Relaxed point defects in NdPa4O10 (R-3m)

Each is one defect in a periodic cell, named by the atoms that it adds and removes. Nearby atoms may have rearranged, and its site needn't be the most stable one. Unless it was free, the lattice is the bulk crystal's, which may come from another functional.

One O vacancy (Nd7O69Pa28, net moment 20.5 μB), relaxed in r2SCAN:
104
Lattice="-7.7551 -6.7161 0 1.9388 -10.0742 0 0 -2.2387 15.7632" pbc="T T T"
Nd -3.881 -13.432 0.002
Nd -5.821 -10.07 0.003
Nd -1.943 -10.067 0
Nd -3.88 -6.709 0.001
Nd 0.001 -6.718 0.002
Nd -1.944 -3.36 -0.001
O -3.877 -11.191 0.949
O -5.819 -14.657 1.007
O 0.081 -11.146 1.008
O -5.909 -7.781 1.008
O -1.922 -7.839 0.955
O -3.899 -4.481 0.953
O 0.001 -4.454 0.957
O -3.881 -13.41 2.513
O -5.795 -10.09 2.521
O -1.96 -10.079 2.512
O -3.846 -6.73 2.519
O -0.001 -6.685 2.517
O -1.961 -3.379 2.517
Pa -3.882 -11.189 3.134
Pa -1.924 -7.835 3.133
Pa -3.883 -4.497 3.133
Pa -0.02 -4.47 3.134
Pa -5.812 -14.477 3.166
Pa -0.06 -11.223 3.161
Pa -5.758 -7.875 3.167
O -3.96 -15.719 3.903
O 0.073 -9 3.903
O -0.007 -2.151 3.903
O -5.815 -12.323 3.985
O -1.931 -12.303 3.97
O -3.884 -8.951 3.987
O -1.934 -5.595 3.996
O -3.881 -11.2 5.533
O -1.905 -7.854 5.514
O -3.903 -4.492 5.511
O 0 -4.446 5.515
O -5.813 -14.543 5.554
O -0.009 -11.196 5.553
O -5.806 -7.846 5.555
Pa -3.88 -15.677 6.3
Pa -5.813 -12.305 6.319
Pa -1.946 -12.319 6.317
Pa -3.865 -8.962 6.319
Pa 0.009 -8.959 6.304
Pa -1.933 -5.597 6.299
Pa 0 -2.234 6.304
O -5.809 -16.795 7.121
O -3.867 -13.435 7.12
O -5.811 -10.083 7.118
O -1.942 -10.079 7.117
O -3.853 -6.723 7.109
O 0.008 -6.702 7.111
O -1.945 -3.372 7.111
O -3.868 -15.677 8.674
O -5.806 -12.314 8.684
O -1.929 -12.314 8.68
O -3.868 -8.962 8.68
O 0.008 -8.959 8.673
O -1.929 -5.601 8.681
O 0.004 -2.246 8.671
Pa -5.814 -16.791 9.46
Pa -3.876 -13.435 9.462
Pa -5.813 -10.075 9.459
Pa -1.936 -10.075 9.463
Pa -3.873 -6.712 9.454
Pa 0 -6.719 9.461
Pa -1.939 -3.362 9.457
O -5.82 -14.549 10.224
O -1.941 -14.544 10.22
O -3.876 -11.19 10.229
O -0.003 -11.191 10.222
O -5.824 -7.84 10.215
O -1.946 -7.835 10.223
O -0.003 -4.471 10.226
O -5.813 -16.785 11.77
O -3.881 -13.433 11.771
O -0.013 -13.433 11.773
O -5.817 -10.072 11.774
O -1.931 -10.076 11.785
O -3.891 -6.706 11.755
O 0.001 -6.72 11.79
Pa -5.813 -14.556 12.628
Pa -1.937 -14.554 12.625
Pa -3.88 -11.203 12.625
Pa -0.005 -11.186 12.608
Pa -5.799 -7.829 12.606
Pa -1.942 -7.834 12.626
Pa 0.004 -4.481 12.606
O -3.881 -15.659 13.244
O -5.807 -12.317 13.244
O -1.951 -12.317 13.24
O 0.009 -8.954 13.248
O -3.877 -8.94 13.229
O -1.966 -5.596 13.234
O -0.003 -2.234 13.218
O -5.823 -14.553 14.828
O -1.937 -14.541 14.826
O -3.89 -11.172 14.826
O -0.018 -11.188 14.789
O -5.814 -7.83 14.787
O -1.93 -7.837 14.827
O -0.015 -4.495 14.786
Nd -0.004 -2.239 15.657
